Relaxed structures: CsGaF4

In CsGaF4, every Cs atom was replaced by Na, K, Rb or Tl. Each began in the structure of CsGaF4, and the atoms and the lattice relaxed within its symmetry.

RbGaF4 (I-4m2), held on the lattice of CsGaF4, relaxed in PBE:
{"group": "I-4m2", "cell": {"a": 7.904, "c": 4.194}, "sites": [["F", "8i", 0, 0.1982, 0.7149], ["Ga", "2b", 0, 0, 0.5], ["Rb", "2c", 0, 0.5, 0.25]]}
